Relaxed crystal structures

CsLiZrF6 (P312), relaxed in r2SCAN:
{"group": "P312", "cell": {"a": 5.452, "c": 6.518}, "sites": [["Cs", "1a", 0, 0, 0], ["Zr", "1d", "1/3", "2/3", 0.5], ["Li", "1f", "2/3", "1/3", 0.5], ["F", "6l", 0.3896, 0.9953, 0.3244]]}

CsLiZrF6 (P6322), relaxed in r2SCAN:
{"group": "P6_322", "cell": {"a": 5.449, "c": 13.028}, "sites": [["Cs", "2a", 0, 0, 0], ["Zr", "2c", "1/3", "2/3", 0.25], ["Li", "2d", "1/3", "2/3", 0.75], ["F", "12i", 0.3892, 0.9956, 0.1623]]}
